Relaxed point defects in Be2PN3 (Cmc21)

Each is one defect in a periodic cell, named by the atoms that it adds and removes. Nearby atoms may have rearranged, and its site needn't be the most stable one. Unless it was free, the lattice is the bulk crystal's, which may come from another functional.

One Be vacancy (Be31N48P16, net moment 2 μB), relaxed in r2SCAN:
95
Lattice="8.4281 -4.8728 0 -8.4281 -4.8728 0 0 4.8728 -9.1279" pbc="T T T"
Be 2.741 -1.625 -9.106
Be -1.434 0.782 -9.113
Be 1.439 0.776 -9.127
Be -2.774 3.237 -9.123
Be 2.793 3.213 -9.103
N 0.003 -1.719 -7.514
N -4.21 0.717 -7.507
N 4.215 0.724 -7.503
N -0.005 3.16 -7.5
N -1.344 -4.034 -7.402
N -5.554 -1.606 -7.39
N -2.862 -1.595 -7.395
N 2.863 -1.59 -7.393
N 5.561 -1.594 -7.396
N -1.348 0.846 -7.39
N 1.347 0.841 -7.395
N 1.375 -4.056 -7.292
P 0.006 -3.303 -6.934
Be 2.772 -3.224 -6.858
P -4.21 -0.871 -6.911
P 4.213 -0.861 -6.918
Be -6.976 -0.798 -6.853
P 0.002 1.572 -6.909
Be -2.763 -3.228 -6.849
Be -1.438 -0.794 -6.848
Be 1.436 -0.793 -6.846
Be 6.984 -0.783 -6.842
Be 2.77 1.64 -6.84
Be -2.762 1.654 -6.836
N -0.007 -3.161 -5.225
N -4.213 -0.727 -5.222
N 4.215 -0.729 -5.224
N 0.001 1.707 -5.219
N -1.348 -5.719 -5.116
N 1.351 -5.726 -5.111
N -5.565 -3.286 -5.108
N -2.867 -3.283 -5.117
N 2.87 -3.279 -5.112
N 5.563 -3.281 -5.114
N -1.351 -0.847 -5.119
N 1.346 -0.844 -5.112
P 0 -6.451 -4.631
Be -1.442 -4.087 -4.57
Be 1.442 -4.088 -4.575
P -4.214 -4.016 -4.639
P 4.215 -4.012 -4.635
Be -5.66 -1.653 -4.564
Be -2.768 -1.652 -4.564
Be 2.768 -1.65 -4.567
Be 5.662 -1.651 -4.562
P -0.004 -1.578 -4.64
Be -1.443 0.782 -4.558
Be 1.437 0.786 -4.549
N -0.004 -6.578 -2.947
N -4.212 -4.148 -2.945
N 4.213 -4.147 -2.941
N -0.004 -1.707 -2.944
N -2.865 -6.463 -2.828
N 2.863 -6.46 -2.835
N -7.09 -4.022 -2.809
N -1.35 -4.024 -2.837
N 1.347 -4.025 -2.835
N 7.076 -4.035 -2.846
N -2.867 -1.593 -2.831
N 2.867 -1.591 -2.835
P -4.214 -5.732 -2.36
P 4.213 -5.732 -2.355
P -0.001 -3.292 -2.363
P -0.021 -8.16 -2.318
Be -1.443 -5.653 -2.275
Be 1.434 -5.66 -2.283
Be -5.674 -3.224 -2.3
Be -2.768 -3.223 -2.292
Be 2.767 -3.224 -2.282
Be 5.663 -3.226 -2.281
Be -1.442 -0.78 -2.29
Be 1.445 -0.772 -2.291
N -0.133 -7.979 -0.697
N -4.222 -5.596 -0.658
N 4.218 -5.596 -0.657
N -0.006 -3.165 -0.66
N 1.336 -5.72 -0.555
N -2.858 -3.271 -0.553
N 5.551 -3.274 -0.55
N -5.429 -3.176 -0.609
N 1.377 -0.999 -0.598
N -1.344 -0.835 -0.552
N -1.359 -5.677 -0.538
N 2.861 -3.291 -0.548
P -0.018 -6.467 -0.091
P -4.177 -4.037 -0.053
P 4.214 -4.011 -0.07
P -0.027 -1.588 -0.054
Be -2.759 -6.522 0
Be 7.005 -4.059 -0.013
